Relaxed structures from a DFT study of atomic H adsorbed on Ru(0001) precovered with 2.5 (EtCp) per nm²

They can include metastable forms and reference structures, such as a clean host or a free molecule. Learned potentials proposed many of the starting structures, and made any amorphous part.

A slab (C28H37Ru100), relaxed in rev-vdW-DF2 with the first 50 atoms held:
165
Lattice="13.5531 0 0 -6.7765 11.7373 0 0 0 25" pbc="T T F"
Ru 0 1.565 6
Ru 2.711 1.565 6
Ru 5.421 1.565 6
Ru 8.132 1.565 6
Ru 10.842 1.565 6
Ru -1.355 3.912 6
Ru 1.355 3.912 6
Ru 4.066 3.912 6
Ru 6.777 3.912 6
Ru 9.487 3.912 6
Ru -2.711 6.26 6
Ru 0 6.26 6
Ru 2.711 6.26 6
Ru 5.421 6.26 6
Ru 8.132 6.26 6
Ru -4.066 8.607 6
Ru -1.355 8.607 6
Ru 1.355 8.607 6
Ru 4.066 8.607 6
Ru 6.776 8.607 6
Ru -5.421 10.955 6
Ru -2.711 10.955 6
Ru 0 10.955 6
Ru 2.711 10.955 6
Ru 5.421 10.955 6
Ru 1.355 0.782 8.138
Ru 4.066 0.782 8.138
Ru 6.777 0.782 8.138
Ru 9.487 0.782 8.138
Ru 12.198 0.782 8.138
Ru 0 3.13 8.138
Ru 2.711 3.13 8.138
Ru 5.421 3.13 8.138
Ru 8.132 3.13 8.138
Ru 10.843 3.13 8.138
Ru -1.355 5.477 8.138
Ru 1.355 5.477 8.138
Ru 4.066 5.477 8.138
Ru 6.777 5.477 8.138
Ru 9.487 5.477 8.138
Ru -2.711 7.825 8.138
Ru 0 7.825 8.138
Ru 2.711 7.825 8.138
Ru 5.421 7.825 8.138
Ru 8.132 7.825 8.138
Ru -4.066 10.172 8.138
Ru -1.355 10.172 8.138
Ru 1.355 10.172 8.138
Ru 4.066 10.172 8.138
Ru 6.777 10.172 8.138
Ru -1.364 8.608 10.242
Ru -0.004 1.559 10.273
Ru 2.704 1.57 10.256
Ru 5.417 1.571 10.287
Ru 8.128 1.571 10.271
Ru 10.833 1.554 10.266
Ru -1.346 3.915 10.264
Ru 1.349 3.904 10.264
Ru 4.062 3.914 10.261
Ru 6.77 3.91 10.26
Ru 9.49 3.91 10.269
Ru 5.424 6.249 10.273
Ru -2.706 6.261 10.291
Ru -0.007 6.26 10.268
Ru 2.711 6.258 10.303
Ru 8.137 6.263 10.283
Ru -4.063 8.617 10.271
Ru 1.357 8.613 10.279
Ru 4.074 8.602 10.259
Ru 6.774 8.61 10.262
Ru 5.416 10.945 10.283
Ru -5.421 10.954 10.282
Ru -2.721 10.955 10.263
Ru -0.004 10.962 10.274
Ru 2.719 10.954 10.261
Ru 1.359 0.78 12.318
Ru 4.048 0.812 12.322
Ru 6.745 0.778 12.313
Ru 12.235 0.759 12.313
Ru 2.711 3.114 12.317
Ru 10.836 3.135 12.344
Ru 1.376 5.484 12.332
Ru 4.043 5.467 12.329
Ru 9.484 5.489 12.312
Ru -0.008 7.82 12.326
Ru 2.747 7.795 12.344
Ru 5.441 7.825 12.317
Ru 8.112 7.855 12.319
Ru -1.378 10.172 12.344
Ru 1.347 10.166 12.337
Ru 6.769 10.173 12.323
Ru 9.517 0.755 12.388
Ru 0.027 3.114 12.397
Ru 5.41 3.128 12.436
Ru 8.113 3.112 12.365
Ru -1.358 5.446 12.429
Ru 6.776 5.502 12.368
Ru -2.727 7.808 12.405
Ru -4.095 10.195 12.445
Ru 4.081 10.152 12.438
H 1.378 7.053 13.405
C -1.195 2.689 14.423
C 11.136 3.491 14.449
C 7.808 4.598 14.422
C 1.684 11.491 14.438
C 9.837 0.223 14.497
C 6.128 2.959 14.536
C 7.595 3.159 14.474
C -0.024 3.542 14.532
C 5.502 4.257 14.508
C -1.972 4.899 14.523
C -0.542 4.926 14.539
C 6.54 5.306 14.506
C -3.389 8.123 14.492
C -1.982 8.454 14.452
C -4.138 9.397 14.538
C 3.066 9.607 14.496
C -1.832 9.921 14.451
C 1.667 10.041 14.46
C -3.197 10.481 14.545
C 3.935 10.754 14.577
H 7.602 0.36 14.742
H 3.787 0.904 14.675
H 8.747 5.066 14.739
H 12.38 1.645 14.75
H -1.2 7.791 14.832
H 4.495 4.446 14.893
H 0.048 5.75 14.944
H 3.361 8.621 14.866
H 0.872 9.454 14.923
H 10.099 1.135 15.037
H 5.676 2.094 15.023
H 8.275 2.504 15.023
H 10.257 3.161 15.007
H -2.579 5.683 14.973
H 5.456 7.096 14.979
H -3.786 7.222 14.962
H -5.131 9.478 14.987
H -1.028 10.384 15.032
H 5.959 11.413 15.004
H 1.497 2.148 15.09
H 2.019 3.833 15.11
H 7.209 7.264 15.064
C 3.307 0.058 15.224
H 2.223 0.256 15.171
C 6.379 6.577 15.308
H 5.656 9.708 15.281
C 1.175 3.164 15.367
C 5.205 10.71 15.401
C 3.782 0.084 16.683
C 6.33 6.325 16.822
H -1.904 11.697 16.756
C 0.882 3.231 16.873
C 4.95 10.998 16.887
H 11.32 0.273 17.035
H 0.084 2.523 17.149
H 5.485 5.673 17.089
H 3.518 1.041 17.159
H 0.554 4.238 17.171
H 7.254 5.838 17.169
H 4.228 10.283 17.31
H -3.464 11.009 17.259
H 6.216 7.272 17.372
H 1.778 2.979 17.461
H 5.885 10.925 17.465

A slab (C28H37Ru100), relaxed in rev-vdW-DF2 with the first 50 atoms held:
165
Lattice="13.5531 0 0 -6.7765 11.7373 0 0 0 25" pbc="T T F"
Ru 0 1.565 6
Ru 2.711 1.565 6
Ru 5.421 1.565 6
Ru 8.132 1.565 6
Ru 10.842 1.565 6
Ru -1.355 3.912 6
Ru 1.355 3.912 6
Ru 4.066 3.912 6
Ru 6.777 3.912 6
Ru 9.487 3.912 6
Ru -2.711 6.26 6
Ru 0 6.26 6
Ru 2.711 6.26 6
Ru 5.421 6.26 6
Ru 8.132 6.26 6
Ru -4.066 8.607 6
Ru -1.355 8.607 6
Ru 1.355 8.607 6
Ru 4.066 8.607 6
Ru 6.776 8.607 6
Ru -5.421 10.955 6
Ru -2.711 10.955 6
Ru 0 10.955 6
Ru 2.711 10.955 6
Ru 5.421 10.955 6
Ru 1.355 0.782 8.138
Ru 4.066 0.782 8.138
Ru 6.777 0.782 8.138
Ru 9.487 0.782 8.138
Ru 12.198 0.782 8.138
Ru 0 3.13 8.138
Ru 2.711 3.13 8.138
Ru 5.421 3.13 8.138
Ru 8.132 3.13 8.138
Ru 10.843 3.13 8.138
Ru -1.355 5.477 8.138
Ru 1.355 5.477 8.138
Ru 4.066 5.477 8.138
Ru 6.777 5.477 8.138
Ru 9.487 5.477 8.138
Ru -2.711 7.825 8.138
Ru 0 7.825 8.138
Ru 2.711 7.825 8.138
Ru 5.421 7.825 8.138
Ru 8.132 7.825 8.138
Ru -4.066 10.172 8.138
Ru -1.355 10.172 8.138
Ru 1.355 10.172 8.138
Ru 4.066 10.172 8.138
Ru 6.777 10.172 8.138
Ru 6.779 8.609 10.237
Ru 0 1.559 10.279
Ru 2.714 1.56 10.279
Ru 5.426 1.573 10.257
Ru 8.135 1.574 10.282
Ru 10.836 1.569 10.257
Ru -1.35 3.92 10.273
Ru 1.35 3.925 10.261
Ru 4.055 3.914 10.268
Ru 6.786 3.911 10.261
Ru 9.487 3.91 10.262
Ru -2.71 6.259 10.292
Ru 0.003 6.259 10.27
Ru 2.697 6.259 10.3
Ru 5.412 6.261 10.275
Ru 8.127 6.253 10.273
Ru -4.063 8.605 10.267
Ru -1.363 8.608 10.265
Ru 1.358 8.605 10.259
Ru 4.066 8.616 10.252
Ru -5.42 10.949 10.299
Ru -2.71 10.956 10.257
Ru -0.004 10.963 10.281
Ru 2.712 10.957 10.282
Ru 5.415 10.951 10.275
Ru 1.336 0.785 12.323
Ru 6.816 0.776 12.317
Ru 9.479 0.792 12.324
Ru 12.153 0.794 12.313
Ru 2.72 3.14 12.347
Ru 5.437 3.117 12.346
Ru 10.836 3.115 12.316
Ru -1.388 5.5 12.324
Ru 4.061 5.498 12.317
Ru 9.51 5.493 12.315
Ru -2.72 7.785 12.342
Ru 0.015 7.834 12.323
Ru 2.704 7.847 12.338
Ru 5.412 7.84 12.335
Ru 8.151 7.816 12.313
Ru -1.313 10.141 12.349
Ru 1.364 10.188 12.319
Ru 4.066 0.76 12.397
Ru -0.035 3.124 12.359
Ru 6.786 5.482 12.364
Ru -4.06 10.181 12.372
Ru 6.77 10.186 12.395
Ru 8.151 3.136 12.466
Ru 1.342 5.453 12.54
Ru 4.039 10.202 12.453
H 1.37 7.098 13.419
C 1.221 2.516 14.367
C 5.794 4.632 14.407
C 5.264 8.246 14.444
C 6.51 9.022 14.425
C -2.666 9.584 14.427
C -1.627 11.662 14.445
C 3.726 0.17 14.497
C 7.332 2.863 14.549
C 5.89 3.177 14.452
C 0.036 3.337 14.503
C 2.411 3.363 14.461
C 7.12 5.207 14.494
C 4.172 9.238 14.51
C -1.36 10.227 14.488
C 6.199 10.433 14.499
C -3.721 10.582 14.484
H 1.224 1.448 14.633
C 8.086 4.085 14.587
C 1.915 4.744 14.613
C 4.72 10.569 14.568
C 0.48 4.731 14.655
H 4.885 5.17 14.702
H -2.817 8.538 14.729
H 5.898 0.639 14.792
H 7.466 8.6 14.755
H 3.188 8.988 14.915
H 11.281 0.925 15.026
H 3.307 1.016 15.04
H 7.708 1.939 14.996
H 5.156 2.586 15.004
H -0.89 2.973 14.953
H 3.298 3.037 15.004
H 9.92 5.134 15.018
H -1.345 5.853 14.95
H 7.321 6.166 14.976
H 5.2 7.314 15.011
H -0.022 8.626 14.966
H 0.726 10.222 14.959
H -4.643 10.399 15.04
H 6.85 11.153 15.002
H 9.782 0.005 15.115
H 10.034 3.375 15.146
H 2.502 5.525 15.101
C -0.192 9.675 15.262
C 9.374 4.234 15.361
C -0.351 5.724 15.425
H 0.136 6.708 15.383
C 4.083 11.693 15.355
C -0.386 9.77 16.782
C 9.106 4.332 16.871
C -0.529 5.294 16.889
C 4.281 11.524 16.869
H -1.046 4.326 16.965
H 8.461 5.194 17.105
H -1.272 9.199 17.1
H -0.527 10.815 17.1
H 5.35 11.493 17.131
H 8.599 3.426 17.238
H 3.822 10.588 17.223
H 0.489 9.367 17.316
H 10.598 0.623 17.419
H 10.045 4.452 17.431
H 0.447 5.194 17.389
H -1.123 6.04 17.441

A slab (C28H37Ru100), relaxed in rev-vdW-DF2 with the first 50 atoms held:
165
Lattice="13.5531 0 0 -6.7765 11.7373 0 0 0 25" pbc="T T F"
Ru 0 1.565 6
Ru 2.711 1.565 6
Ru 5.421 1.565 6
Ru 8.132 1.565 6
Ru 10.842 1.565 6
Ru -1.355 3.912 6
Ru 1.355 3.912 6
Ru 4.066 3.912 6
Ru 6.777 3.912 6
Ru 9.487 3.912 6
Ru -2.711 6.26 6
Ru 0 6.26 6
Ru 2.711 6.26 6
Ru 5.421 6.26 6
Ru 8.132 6.26 6
Ru -4.066 8.607 6
Ru -1.355 8.607 6
Ru 1.355 8.607 6
Ru 4.066 8.607 6
Ru 6.776 8.607 6
Ru -5.421 10.955 6
Ru -2.711 10.955 6
Ru 0 10.955 6
Ru 2.711 10.955 6
Ru 5.421 10.955 6
Ru 1.355 0.782 8.138
Ru 4.066 0.782 8.138
Ru 6.777 0.782 8.138
Ru 9.487 0.782 8.138
Ru 12.198 0.782 8.138
Ru 0 3.13 8.138
Ru 2.711 3.13 8.138
Ru 5.421 3.13 8.138
Ru 8.132 3.13 8.138
Ru 10.843 3.13 8.138
Ru -1.355 5.477 8.138
Ru 1.355 5.477 8.138
Ru 4.066 5.477 8.138
Ru 6.777 5.477 8.138
Ru 9.487 5.477 8.138
Ru -2.711 7.825 8.138
Ru 0 7.825 8.138
Ru 2.711 7.825 8.138
Ru 5.421 7.825 8.138
Ru 8.132 7.825 8.138
Ru -4.066 10.172 8.138
Ru -1.355 10.172 8.138
Ru 1.355 10.172 8.138
Ru 4.066 10.172 8.138
Ru 6.777 10.172 8.138
Ru 10.838 1.564 10.238
Ru 0.005 1.569 10.274
Ru 2.713 1.556 10.264
Ru 5.419 1.567 10.259
Ru 8.135 1.575 10.269
Ru -1.361 3.922 10.272
Ru 1.364 3.912 10.252
Ru 4.058 3.905 10.284
Ru 6.777 3.91 10.279
Ru 9.476 3.911 10.263
Ru -2.713 6.266 10.287
Ru -0.005 6.268 10.282
Ru 2.701 6.251 10.275
Ru 5.415 6.256 10.273
Ru 8.123 6.265 10.254
Ru -4.073 8.612 10.261
Ru -1.362 8.607 10.254
Ru 1.358 8.607 10.279
Ru 4.075 8.607 10.265
Ru 6.771 8.604 10.262
Ru -2.711 10.944 10.272
Ru -5.422 10.953 10.296
Ru 0.006 10.957 10.281
Ru 2.713 10.956 10.292
Ru 5.42 10.952 10.26
Ru 1.371 0.75 12.335
Ru 4.089 0.784 12.314
Ru 6.757 0.812 12.314
Ru 12.21 0.771 12.302
Ru -0.017 3.116 12.336
Ru 5.413 3.13 12.322
Ru 10.816 3.13 12.346
Ru 4.12 5.449 12.315
Ru -1.402 5.466 12.317
Ru 6.779 5.471 12.317
Ru 9.468 5.506 12.316
Ru 8.126 7.802 12.312
Ru -4.105 10.171 12.333
Ru 1.353 10.201 12.317
Ru 6.782 10.197 12.32
Ru 9.474 0.774 12.403
Ru 2.73 3.097 12.433
Ru 8.098 3.155 12.449
Ru 1.393 5.405 12.42
Ru -2.733 7.821 12.424
Ru -0.06 7.827 12.406
Ru 5.45 7.795 12.424
Ru 2.745 7.853 12.378
Ru -1.357 10.203 12.367
Ru 4.074 10.156 12.42
H 1.355 7.027 13.232
C 10.224 1.453 14.448
C 0.323 4.358 14.441
C -0.383 9.314 14.449
C 8.826 1.086 14.49
C 8.045 2.341 14.535
C 1.693 2.461 14.47
C 0.295 2.906 14.452
C 10.338 2.923 14.453
C 8.958 3.45 14.547
C 1.705 4.814 14.515
C 4.448 7.467 14.482
C -2.113 7.723 14.541
C -0.64 7.883 14.511
C 3.181 8.213 14.478
C 5.57 8.378 14.545
C -2.698 9.041 14.482
C 3.558 9.643 14.514
C 4.992 9.74 14.51
C -1.631 10.058 14.502
C 2.571 3.604 14.574
H 9.168 5.598 14.737
H 11.023 0.807 14.821
H 1.98 1.466 14.827
H -0.529 4.968 14.758
H 4.516 6.437 14.844
H -3.707 9.262 14.842
H 0.568 9.755 14.77
H 4.112 0.157 14.903
H -0.499 2.323 14.921
H 5.544 10.595 14.909
H 8.454 0.176 14.963
H 7.05 2.397 14.983
H 11.133 3.403 15.035
H -2.598 6.883 15.04
H 7.6 8.835 15.042
H 2.921 10.398 14.972
H 5.865 0.253 15.075
H 4.532 4.352 15.076
H 7.574 4.96 15.142
H 1.974 5.707 15.088
H 7.221 7.108 15.061
H 0.008 7.219 15.088
H 2.345 7.866 15.095
H 4.357 2.609 15.201
C 8.653 4.75 15.244
C 6.827 8.1 15.335
C -1.78 11.341 15.283
C 3.835 3.561 15.404
C 9.054 4.731 16.726
H 10.138 4.589 16.848
C -1.918 11.111 16.795
C 3.552 3.697 16.908
C 6.586 8.169 16.85
H -2.805 10.501 17.024
H 3.059 4.654 17.136
H 6.188 9.153 17.145
H 8.778 5.678 17.215
H 5.86 7.404 17.168
H -1.037 10.586 17.195
H 4.759 0.331 17.329
H 2.894 2.888 17.259
H 8.546 3.91 17.255
H 7.522 8.003 17.405
H 4.488 3.654 17.487

A slab (C28H37Ru100), relaxed in rev-vdW-DF2 with the first 50 atoms held:
165
Lattice="13.5531 0 0 -6.7765 11.7373 0 0 0 25" pbc="T T F"
Ru 0 1.565 6
Ru 2.711 1.565 6
Ru 5.421 1.565 6
Ru 8.132 1.565 6
Ru 10.842 1.565 6
Ru -1.355 3.912 6
Ru 1.355 3.912 6
Ru 4.066 3.912 6
Ru 6.777 3.912 6
Ru 9.487 3.912 6
Ru -2.711 6.26 6
Ru 0 6.26 6
Ru 2.711 6.26 6
Ru 5.421 6.26 6
Ru 8.132 6.26 6
Ru -4.066 8.607 6
Ru -1.355 8.607 6
Ru 1.355 8.607 6
Ru 4.066 8.607 6
Ru 6.776 8.607 6
Ru -5.421 10.955 6
Ru -2.711 10.955 6
Ru 0 10.955 6
Ru 2.711 10.955 6
Ru 5.421 10.955 6
Ru 1.355 0.782 8.138
Ru 4.066 0.782 8.138
Ru 6.777 0.782 8.138
Ru 9.487 0.782 8.138
Ru 12.198 0.782 8.138
Ru 0 3.13 8.138
Ru 2.711 3.13 8.138
Ru 5.421 3.13 8.138
Ru 8.132 3.13 8.138
Ru 10.843 3.13 8.138
Ru -1.355 5.477 8.138
Ru 1.355 5.477 8.138
Ru 4.066 5.477 8.138
Ru 6.777 5.477 8.138
Ru 9.487 5.477 8.138
Ru -2.711 7.825 8.138
Ru 0 7.825 8.138
Ru 2.711 7.825 8.138
Ru 5.421 7.825 8.138
Ru 8.132 7.825 8.138
Ru -4.066 10.172 8.138
Ru -1.355 10.172 8.138
Ru 1.355 10.172 8.138
Ru 4.066 10.172 8.138
Ru 6.777 10.172 8.138
Ru -1.359 8.604 10.245
Ru 6.781 8.615 10.248
Ru -0.002 1.577 10.271
Ru 2.721 1.57 10.271
Ru 5.426 1.555 10.276
Ru 8.135 1.562 10.255
Ru 10.843 1.575 10.27
Ru -1.355 3.904 10.259
Ru 1.367 3.917 10.27
Ru 4.072 3.921 10.257
Ru 6.766 3.912 10.273
Ru 9.488 3.908 10.264
Ru -2.713 6.25 10.268
Ru 0.013 6.264 10.29
Ru 2.719 6.258 10.291
Ru 5.427 6.255 10.266
Ru 8.129 6.253 10.295
Ru -4.073 8.616 10.277
Ru 1.356 8.615 10.27
Ru 4.068 8.601 10.271
Ru -2.712 10.95 10.306
Ru 0.004 10.945 10.26
Ru -5.418 10.953 10.264
Ru 2.712 10.957 10.279
Ru 5.423 10.959 10.278
Ru 1.35 0.79 12.321
Ru 4.082 0.778 12.33
Ru 6.831 0.776 12.314
Ru 9.499 0.798 12.316
Ru 12.186 0.759 12.306
Ru 2.708 3.127 12.348
Ru 8.136 3.109 12.315
Ru 9.464 5.449 12.316
Ru -1.365 5.485 12.339
Ru 1.372 5.489 12.32
Ru 6.804 5.45 12.317
Ru -2.715 7.813 12.297
Ru 2.723 7.836 12.329
Ru 5.423 7.845 12.328
Ru 4.077 10.199 12.318
Ru -0.021 3.109 12.383
Ru 5.453 3.099 12.383
Ru 0.027 7.844 12.392
Ru 8.138 7.781 12.409
Ru -4.072 10.164 12.419
Ru -1.334 10.177 12.36
Ru 1.418 10.187 12.449
Ru 6.77 10.165 12.357
Ru 10.831 3.123 12.451
Ru 4.083 5.444 12.519
H 4.084 7.095 13.402
H 1.185 0.855 14.449
C 4.276 2.531 14.402
C -0.336 4.498 14.42
C -0.858 8.813 14.42
C -0.601 3.073 14.498
C 3.043 3.32 14.465
C 5.44 3.389 14.529
C 10.892 4.211 14.506
C -1.596 5.227 14.458
C 8.742 8.114 14.506
C 0.492 8.283 14.492
C 7.309 8.266 14.464
C -4.22 9.47 14.529
C 6.982 9.705 14.47
C -0.813 10.276 14.45
C -5.3 10.424 14.533
C 0.617 10.639 14.502
C 11.477 2.894 14.576
C 3.474 4.731 14.564
C 4.915 4.771 14.563
C 1.423 9.443 14.561
H 4.32 1.473 14.694
H 0.612 4.945 14.736
H 6.616 7.514 14.848
H -1.729 8.251 14.763
H 9.893 4.434 14.893
H 9.239 7.248 14.948
H 0.961 11.585 14.926
H 2.177 2.957 15.026
H 7.527 3.593 14.995
H 2.864 5.497 15.047
H 5.489 5.582 15.016
H -1.693 6.18 14.981
H 0.713 7.354 15.027
H 6.096 10.072 14.994
H -1.557 10.859 15.001
C 1.625 0.063 15.118
H 11.373 0.816 15.1
H 9.812 1.634 15.089
H 6.915 1.941 15.075
H 0.06 2.406 15.054
H 3.249 8.452 15.133
H -3.288 9.689 15.052
H 3.369 10.21 15.055
H 2.696 0.297 15.2
C 6.659 2.986 15.323
C 10.871 1.763 15.376
C 2.703 9.383 15.366
H 13.412 0.085 16.415
C 0.95 0.2 16.489
C 6.458 3.133 16.838
H 1.161 1.185 16.932
C 10.977 2.002 16.89
C 2.432 9.469 16.875
H 6.243 4.176 17.113
H 1.945 10.422 17.133
H 12.022 2.153 17.2
H 5.615 2.514 17.184
H 10.409 2.897 17.185
H 1.77 8.654 17.207
H -5.45 11.164 17.177
H 7.36 2.817 17.385
H 3.37 9.398 17.447
H 10.576 1.143 17.451
